Relaxed structures from a DFT study of these cases:
- HfCl4 adsorbed on Ru(0001), with a quarter layer of O in hcp hollows (2×2)
- the reaction HfCl4 → HfCl3* + Cl* on Ru(0001), with a quarter layer of O in hcp hollows (2×2)

They can include metastable forms and reference structures, such as a clean host or a free molecule. Learned potentials proposed many of the starting structures, and made any amorphous part.

A slab (Cl4HfO4Ru64), relaxed in r2SCAN+rVV10 with the first 32 atoms held:
73
Lattice="10.788 0 0 -5.394 9.3427 0 0 0 25" pbc="T T F"
Ru 0 1.557 6
Ru 2.697 1.557 6
Ru 5.394 1.557 6
Ru 8.091 1.557 6
Ru -1.348 3.893 6
Ru 1.348 3.893 6
Ru 4.045 3.893 6
Ru 6.743 3.893 6
Ru -2.697 6.228 6
Ru 0 6.228 6
Ru 2.697 6.228 6
Ru 5.394 6.228 6
Ru -4.045 8.564 6
Ru -1.348 8.564 6
Ru 1.348 8.564 6
Ru 4.045 8.564 6
Ru 1.348 0.779 8.126
Ru 4.045 0.779 8.126
Ru 6.743 0.779 8.126
Ru 9.44 0.779 8.126
Ru 0 3.114 8.126
Ru 2.697 3.114 8.126
Ru 5.394 3.114 8.126
Ru 8.091 3.114 8.126
Ru -1.348 5.45 8.126
Ru 1.348 5.45 8.126
Ru 4.045 5.45 8.126
Ru 6.743 5.45 8.126
Ru -2.697 7.786 8.126
Ru 0 7.786 8.126
Ru 2.697 7.786 8.126
Ru 5.394 7.786 8.126
Ru -0.003 1.56 10.219
Ru 5.388 1.565 10.238
Ru -2.69 6.237 10.196
Ru 2.696 6.227 10.24
Ru 2.692 1.531 10.285
Ru 8.092 1.54 10.288
Ru -1.33 3.904 10.27
Ru 1.322 3.906 10.285
Ru 4.06 3.906 10.285
Ru 6.716 3.893 10.252
Ru 0.003 6.204 10.263
Ru 5.378 6.211 10.251
Ru -4.029 8.579 10.269
Ru -1.37 8.584 10.263
Ru 1.368 8.579 10.277
Ru 4.029 8.578 10.287
Ru 6.727 5.444 12.247
Ru 2.677 3.106 12.282
Ru 8.082 3.142 12.325
Ru -1.288 5.423 12.349
Ru -0.015 7.781 12.268
Ru 5.41 7.772 12.325
Ru -2.692 7.856 12.349
Ru 1.428 0.733 12.365
Ru 3.952 0.715 12.364
Ru 6.824 0.716 12.358
Ru 9.361 0.736 12.365
Ru -0.002 3.21 12.366
Ru 5.381 3.182 12.384
Ru 1.243 5.406 12.364
Ru 4.096 5.407 12.388
Ru 2.68 7.893 12.358
O 5.387 1.495 13.47
O 0.006 1.564 13.483
O 2.635 6.261 13.469
O -2.715 6.223 13.712
Cl 7.999 3.279 14.805
Cl 4.591 4.223 14.836
Cl 5.494 7.637 14.806
Hf 6.725 5.447 14.988
Cl -3.322 5.87 17.152

A slab (Cl4HfO4Ru64), relaxed in r2SCAN+rVV10 with the first 32 atoms held:
73
Lattice="10.788 0 0 -5.394 9.3427 0 0 0 25" pbc="T T F"
Ru 0 1.557 6
Ru 2.697 1.557 6
Ru 5.394 1.557 6
Ru 8.091 1.557 6
Ru -1.348 3.893 6
Ru 1.348 3.893 6
Ru 4.045 3.893 6
Ru 6.743 3.893 6
Ru -2.697 6.228 6
Ru 0 6.228 6
Ru 2.697 6.228 6
Ru 5.394 6.228 6
Ru -4.045 8.564 6
Ru -1.348 8.564 6
Ru 1.348 8.564 6
Ru 4.045 8.564 6
Ru 1.348 0.779 8.126
Ru 4.045 0.779 8.126
Ru 6.743 0.779 8.126
Ru 9.44 0.779 8.126
Ru 0 3.114 8.126
Ru 2.697 3.114 8.126
Ru 5.394 3.114 8.126
Ru 8.091 3.114 8.126
Ru -1.348 5.45 8.126
Ru 1.348 5.45 8.126
Ru 4.045 5.45 8.126
Ru 6.743 5.45 8.126
Ru -2.697 7.786 8.126
Ru 0 7.786 8.126
Ru 2.697 7.786 8.126
Ru 5.394 7.786 8.126
Ru -0.015 1.548 10.234
Ru 2.707 1.537 10.245
Ru 5.394 1.554 10.217
Ru 1.353 3.926 10.209
Ru -2.692 6.231 10.243
Ru 2.689 6.232 10.245
Ru 8.085 1.545 10.281
Ru -1.358 3.911 10.264
Ru 4.062 3.901 10.294
Ru 6.729 3.893 10.294
Ru -0.007 6.199 10.289
Ru 5.39 6.212 10.287
Ru -4.03 8.567 10.262
Ru -1.378 8.575 10.278
Ru 1.364 8.583 10.268
Ru 4.022 8.569 10.257
Ru 0.049 3.089 12.231
Ru 1.393 0.801 12.311
Ru 2.64 3.084 12.278
Ru -0.009 7.807 12.275
Ru 5.392 7.811 12.277
Ru 2.678 7.861 12.335
Ru 3.989 0.728 12.36
Ru 6.803 0.722 12.351
Ru 9.408 0.73 12.357
Ru 8.103 3.095 12.351
Ru 5.384 3.199 12.371
Ru -1.284 5.43 12.393
Ru 1.295 5.442 12.389
Ru 4.139 5.407 12.372
Ru 6.645 5.412 12.363
Ru -2.703 7.899 12.358
O 5.397 1.548 13.497
O -2.768 6.272 13.475
O 2.77 6.263 13.498
O 1.233 2.377 13.869
Cl -0.004 5.194 14.614
Cl 9.699 0.255 14.797
Cl 7.951 3.208 14.824
Hf -0.432 2.625 14.918
Cl 0.249 2.699 17.138

A slab (Cl4HfO4Ru64), relaxed in r2SCAN+rVV10 with the first 32 atoms held:
73
Lattice="10.788 0 0 -5.394 9.3427 0 0 0 25" pbc="T T F"
Ru 0 1.557 6
Ru 2.697 1.557 6
Ru 5.394 1.557 6
Ru 8.091 1.557 6
Ru -1.348 3.893 6
Ru 1.348 3.893 6
Ru 4.045 3.893 6
Ru 6.743 3.893 6
Ru -2.697 6.228 6
Ru 0 6.228 6
Ru 2.697 6.228 6
Ru 5.394 6.228 6
Ru -4.045 8.564 6
Ru -1.348 8.564 6
Ru 1.348 8.564 6
Ru 4.045 8.564 6
Ru 1.348 0.779 8.126
Ru 4.045 0.779 8.126
Ru 6.743 0.779 8.126
Ru 9.44 0.779 8.126
Ru 0 3.114 8.126
Ru 2.697 3.114 8.126
Ru 5.394 3.114 8.126
Ru 8.091 3.114 8.126
Ru -1.348 5.45 8.126
Ru 1.348 5.45 8.126
Ru 4.045 5.45 8.126
Ru 6.743 5.45 8.126
Ru -2.697 7.786 8.126
Ru 0 7.786 8.126
Ru 2.697 7.786 8.126
Ru 5.394 7.786 8.126
Ru -0.01 1.559 10.238
Ru 5.395 1.56 10.24
Ru -2.701 6.231 10.219
Ru 2.693 6.219 10.196
Ru 2.693 1.533 10.277
Ru 8.087 1.538 10.284
Ru -1.328 3.91 10.285
Ru 1.321 3.902 10.263
Ru 4.068 3.903 10.263
Ru 6.718 3.909 10.285
Ru -0.005 6.207 10.27
Ru 5.393 6.207 10.27
Ru -4.03 8.572 10.288
Ru -1.369 8.572 10.287
Ru 1.355 8.587 10.251
Ru 4.033 8.587 10.252
Ru 2.694 7.802 12.247
Ru 2.694 3.13 12.268
Ru 8.088 3.136 12.282
Ru 1.29 5.411 12.349
Ru 4.099 5.411 12.349
Ru 0.02 7.78 12.324
Ru 5.366 7.78 12.324
Ru 1.443 0.74 12.358
Ru 3.944 0.74 12.358
Ru 6.805 0.756 12.386
Ru 9.373 0.757 12.385
Ru 0.008 3.228 12.364
Ru 5.38 3.229 12.363
Ru -1.27 5.404 12.366
Ru 6.659 5.404 12.366
Ru -2.7 7.876 12.365
O 0.05 1.595 13.47
O 5.336 1.595 13.468
O -2.7 6.221 13.483
O 2.693 6.248 13.712
Cl 8.081 0.921 14.844
Cl 0.179 7.778 14.804
Cl 5.206 7.782 14.805
Hf 2.693 7.803 14.988
Cl 2.694 6.94 17.148

A slab (Cl4HfO4Ru64), relaxed in r2SCAN+rVV10 with the first 32 atoms held:
73
Lattice="10.788 0 0 -5.394 9.3427 0 0 0 25" pbc="T T F"
Ru 0 1.557 6
Ru 2.697 1.557 6
Ru 5.394 1.557 6
Ru 8.091 1.557 6
Ru -1.348 3.893 6
Ru 1.348 3.893 6
Ru 4.045 3.893 6
Ru 6.743 3.893 6
Ru -2.697 6.228 6
Ru 0 6.228 6
Ru 2.697 6.228 6
Ru 5.394 6.228 6
Ru -4.045 8.564 6
Ru -1.348 8.564 6
Ru 1.348 8.564 6
Ru 4.045 8.564 6
Ru 1.348 0.779 8.126
Ru 4.045 0.779 8.126
Ru 6.743 0.779 8.126
Ru 9.44 0.779 8.126
Ru 0 3.114 8.126
Ru 2.697 3.114 8.126
Ru 5.394 3.114 8.126
Ru 8.091 3.114 8.126
Ru -1.348 5.45 8.126
Ru 1.348 5.45 8.126
Ru 4.045 5.45 8.126
Ru 6.743 5.45 8.126
Ru -2.697 7.786 8.126
Ru 0 7.786 8.126
Ru 2.697 7.786 8.126
Ru 5.394 7.786 8.126
Ru -0.003 1.55 10.238
Ru 5.387 1.558 10.237
Ru -1.327 3.915 10.235
Ru -2.698 6.23 10.237
Ru 2.691 6.23 10.216
Ru 2.694 1.544 10.283
Ru 8.088 1.526 10.255
Ru 1.324 3.903 10.272
Ru 4.059 3.908 10.274
Ru 6.713 3.908 10.265
Ru -0.002 6.204 10.27
Ru 5.39 6.207 10.275
Ru -4.025 8.572 10.266
Ru -1.37 8.577 10.28
Ru 1.369 8.582 10.273
Ru 4.017 8.574 10.264
Ru 8.104 3.112 12.25
Ru -0.025 3.187 12.328
Ru 0.022 7.774 12.273
Ru 5.37 7.793 12.267
Ru 3.996 0.743 12.375
Ru 6.832 0.734 12.358
Ru 9.352 0.736 12.364
Ru 1.37 0.753 12.371
Ru 2.695 3.14 12.356
Ru 5.412 3.216 12.351
Ru -1.268 5.403 12.354
Ru 1.264 5.421 12.361
Ru 4.13 5.421 12.356
Ru 6.654 5.396 12.359
Ru -2.702 7.836 12.371
Ru 2.697 7.885 12.366
O 5.454 1.584 13.473
O -2.701 6.16 13.48
O 2.687 6.251 13.489
O -0.109 1.605 13.709
Cl -2.639 9.261 14.354
Cl 3.09 3.336 14.848
Hf 0.749 2.872 15.012
Cl -0.409 4.707 15.844
Cl 0.632 1.381 16.796

A slab (Cl4HfO4Ru64), relaxed in r2SCAN+rVV10 with the first 32 atoms held:
73
Lattice="10.788 0 0 -5.394 9.3427 0 0 0 25" pbc="T T F"
Ru 0 1.557 6
Ru 2.697 1.557 6
Ru 5.394 1.557 6
Ru 8.091 1.557 6
Ru -1.348 3.893 6
Ru 1.348 3.893 6
Ru 4.045 3.893 6
Ru 6.743 3.893 6
Ru -2.697 6.228 6
Ru 0 6.228 6
Ru 2.697 6.228 6
Ru 5.394 6.228 6
Ru -4.045 8.564 6
Ru -1.348 8.564 6
Ru 1.348 8.564 6
Ru 4.045 8.564 6
Ru 1.348 0.779 8.126
Ru 4.045 0.779 8.126
Ru 6.743 0.779 8.126
Ru 9.44 0.779 8.126
Ru 0 3.114 8.126
Ru 2.697 3.114 8.126
Ru 5.394 3.114 8.126
Ru 8.091 3.114 8.126
Ru -1.348 5.45 8.126
Ru 1.348 5.45 8.126
Ru 4.045 5.45 8.126
Ru 6.743 5.45 8.126
Ru -2.697 7.786 8.126
Ru 0 7.786 8.126
Ru 2.697 7.786 8.126
Ru 5.394 7.786 8.126
Ru -0.015 1.566 10.196
Ru 5.385 1.555 10.239
Ru -2.7 6.237 10.239
Ru 2.692 6.232 10.218
Ru 2.707 1.54 10.252
Ru 8.081 1.533 10.262
Ru -1.332 3.914 10.262
Ru 1.326 3.907 10.269
Ru 4.056 3.907 10.287
Ru 6.718 3.907 10.276
Ru -0.002 6.202 10.285
Ru 5.387 6.212 10.287
Ru -4.025 8.564 10.252
Ru -1.368 8.575 10.285
Ru 1.37 8.58 10.285
Ru 4.022 8.576 10.269
Ru 1.355 0.775 12.246
Ru 9.372 0.752 12.349
Ru 2.673 3.101 12.325
Ru 8.1 3.109 12.268
Ru -0.011 3.186 12.349
Ru 0.016 7.777 12.282
Ru 5.394 7.813 12.325
Ru 3.99 0.736 12.388
Ru 6.84 0.736 12.364
Ru 5.404 3.222 12.358
Ru -1.262 5.387 12.364
Ru 1.263 5.404 12.365
Ru 4.117 5.409 12.364
Ru 6.654 5.387 12.358
Ru -2.688 7.855 12.387
Ru 2.694 7.883 12.365
O 5.448 1.592 13.47
O -2.7 6.165 13.469
O 2.683 6.237 13.483
O 0.007 1.553 13.713
Cl 2.597 2.962 14.805
Cl 5.478 7.95 14.805
Cl -1.903 8.886 14.825
Hf 1.357 0.775 14.983
Cl 0.619 1.2 17.148

A slab (Cl4HfO4Ru64), relaxed in r2SCAN+rVV10 with the first 32 atoms held:
73
Lattice="10.788 0 0 -5.394 9.3427 0 0 0 25" pbc="T T F"
Ru 0 1.557 6
Ru 2.697 1.557 6
Ru 5.394 1.557 6
Ru 8.091 1.557 6
Ru -1.348 3.893 6
Ru 1.348 3.893 6
Ru 4.045 3.893 6
Ru 6.743 3.893 6
Ru -2.697 6.228 6
Ru 0 6.228 6
Ru 2.697 6.228 6
Ru 5.394 6.228 6
Ru -4.045 8.564 6
Ru -1.348 8.564 6
Ru 1.348 8.564 6
Ru 4.045 8.564 6
Ru 1.348 0.779 8.126
Ru 4.045 0.779 8.126
Ru 6.743 0.779 8.126
Ru 9.44 0.779 8.126
Ru 0 3.114 8.126
Ru 2.697 3.114 8.126
Ru 5.394 3.114 8.126
Ru 8.091 3.114 8.126
Ru -1.348 5.45 8.126
Ru 1.348 5.45 8.126
Ru 4.045 5.45 8.126
Ru 6.743 5.45 8.126
Ru -2.697 7.786 8.126
Ru 0 7.786 8.126
Ru 2.697 7.786 8.126
Ru 5.394 7.786 8.126
Ru -0.015 1.566 10.196
Ru 5.385 1.555 10.239
Ru -2.7 6.237 10.239
Ru 2.692 6.232 10.218
Ru 2.707 1.539 10.252
Ru 8.081 1.533 10.262
Ru -1.332 3.914 10.262
Ru 1.327 3.907 10.269
Ru 4.056 3.907 10.287
Ru 6.718 3.907 10.276
Ru -0.002 6.202 10.285
Ru 5.387 6.212 10.287
Ru -4.025 8.564 10.252
Ru -1.368 8.575 10.286
Ru 1.37 8.579 10.285
Ru 4.022 8.576 10.269
Ru 1.355 0.775 12.246
Ru 9.372 0.752 12.349
Ru 2.673 3.1 12.325
Ru 8.1 3.109 12.268
Ru -0.011 3.186 12.349
Ru 0.016 7.776 12.282
Ru 5.394 7.813 12.325
Ru 3.99 0.736 12.388
Ru 6.84 0.736 12.364
Ru 5.405 3.222 12.358
Ru -1.263 5.387 12.364
Ru 1.262 5.404 12.365
Ru 4.117 5.409 12.364
Ru 6.654 5.387 12.358
Ru -2.688 7.855 12.387
Ru 2.694 7.883 12.365
O 5.448 1.592 13.469
O -2.7 6.165 13.469
O 2.683 6.237 13.483
O 0.007 1.553 13.713
Cl 2.597 2.961 14.805
Cl 5.478 7.949 14.805
Cl -1.903 8.888 14.826
Hf 1.357 0.774 14.983
Cl 0.618 1.2 17.148

A slab (O4Ru64), relaxed in r2SCAN+rVV10 with the first 32 atoms held:
68
Lattice="10.788 0 0 -5.394 9.3427 0 0 0 25" pbc="T T F"
Ru 0 1.557 6
Ru 2.697 1.557 6
Ru 5.394 1.557 6
Ru 8.091 1.557 6
Ru -1.348 3.893 6
Ru 1.348 3.893 6
Ru 4.045 3.893 6
Ru 6.743 3.893 6
Ru -2.697 6.228 6
Ru 0 6.228 6
Ru 2.697 6.228 6
Ru 5.394 6.228 6
Ru -4.045 8.564 6
Ru -1.348 8.564 6
Ru 1.348 8.564 6
Ru 4.045 8.564 6
Ru 1.348 0.779 8.126
Ru 4.045 0.779 8.126
Ru 6.743 0.779 8.126
Ru 9.44 0.779 8.126
Ru 0 3.114 8.126
Ru 2.697 3.114 8.126
Ru 5.394 3.114 8.126
Ru 8.091 3.114 8.126
Ru -1.348 5.45 8.126
Ru 1.348 5.45 8.126
Ru 4.045 5.45 8.126
Ru 6.743 5.45 8.126
Ru -2.697 7.786 8.126
Ru 0 7.786 8.126
Ru 2.697 7.786 8.126
Ru 5.394 7.786 8.126
Ru 5.387 1.561 10.219
Ru -1.348 3.912 10.245
Ru -2.694 6.235 10.218
Ru 2.692 6.227 10.217
Ru -4.031 8.562 10.245
Ru 2.698 1.537 10.255
Ru 8.087 1.545 10.263
Ru -0.004 1.56 10.254
Ru 1.329 3.909 10.254
Ru 4.063 3.905 10.27
Ru 6.721 3.898 10.283
Ru -0.011 6.197 10.282
Ru 5.385 6.211 10.283
Ru -1.382 8.575 10.282
Ru 1.367 8.578 10.277
Ru 4.031 8.57 10.263
Ru 9.385 0.751 12.307
Ru 2.616 3.075 12.316
Ru 8.137 3.089 12.279
Ru -0.008 7.783 12.278
Ru 5.394 7.845 12.278
Ru 4.011 0.725 12.367
Ru 6.826 0.737 12.364
Ru 1.376 0.793 12.393
Ru 0.023 3.136 12.39
Ru 5.39 3.204 12.375
Ru -1.251 5.391 12.37
Ru 1.281 5.45 12.366
Ru 4.117 5.406 12.373
Ru 6.663 5.408 12.366
Ru -2.702 7.907 12.37
Ru 2.701 7.883 12.364
O 5.415 1.561 13.5
O -2.694 6.235 13.463
O 2.706 6.25 13.499
O 1.337 2.331 13.706

A slab (Cl4HfO4Ru64), relaxed in r2SCAN+rVV10 with the first 32 atoms held:
73
Lattice="10.788 0 0 -5.394 9.3427 0 0 0 25" pbc="T T F"
Ru 0 1.557 6
Ru 2.697 1.557 6
Ru 5.394 1.557 6
Ru 8.091 1.557 6
Ru -1.348 3.893 6
Ru 1.348 3.893 6
Ru 4.045 3.893 6
Ru 6.743 3.893 6
Ru -2.697 6.228 6
Ru 0 6.228 6
Ru 2.697 6.228 6
Ru 5.394 6.228 6
Ru -4.045 8.564 6
Ru -1.348 8.564 6
Ru 1.348 8.564 6
Ru 4.045 8.564 6
Ru 1.348 0.779 8.126
Ru 4.045 0.779 8.126
Ru 6.743 0.779 8.126
Ru 9.44 0.779 8.126
Ru 0 3.114 8.126
Ru 2.697 3.114 8.126
Ru 5.394 3.114 8.126
Ru 8.091 3.114 8.126
Ru -1.348 5.45 8.126
Ru 1.348 5.45 8.126
Ru 4.045 5.45 8.126
Ru 6.743 5.45 8.126
Ru -2.697 7.786 8.126
Ru 0 7.786 8.126
Ru 2.697 7.786 8.126
Ru 5.394 7.786 8.126
Ru 2.719 1.545 10.248
Ru -0.005 1.552 10.224
Ru 5.38 1.566 10.229
Ru 8.09 1.553 10.23
Ru 1.338 3.922 10.245
Ru -2.698 6.237 10.234
Ru 2.69 6.226 10.214
Ru 4.033 8.566 10.234
Ru -1.343 3.907 10.264
Ru 4.057 3.911 10.302
Ru 6.729 3.906 10.288
Ru 0 6.206 10.291
Ru 5.387 6.22 10.295
Ru -4.033 8.554 10.278
Ru -1.373 8.58 10.277
Ru 1.364 8.573 10.282
Ru 6.835 0.738 12.335
Ru 9.368 0.732 12.258
Ru 1.357 0.825 12.292
Ru 0.054 3.131 12.308
Ru 2.661 3.101 12.282
Ru 8.144 3.082 12.33
Ru -0.009 7.791 12.314
Ru 2.687 7.871 12.347
Ru 5.383 7.855 12.341
Ru 4.01 0.761 12.399
Ru 5.404 3.234 12.362
Ru -1.248 5.389 12.352
Ru 1.279 5.431 12.362
Ru 4.119 5.413 12.377
Ru 6.655 5.397 12.357
Ru -2.693 7.852 12.392
O 5.481 1.641 13.472
O -2.72 6.133 13.461
O 2.695 6.246 13.501
O 1.115 2.195 13.978
Cl -1.287 8.545 14.314
Hf -0.423 1.304 14.75
Cl 8.457 2.931 14.799
Cl 5.434 8.181 14.802
Cl -0.223 1.415 17.087
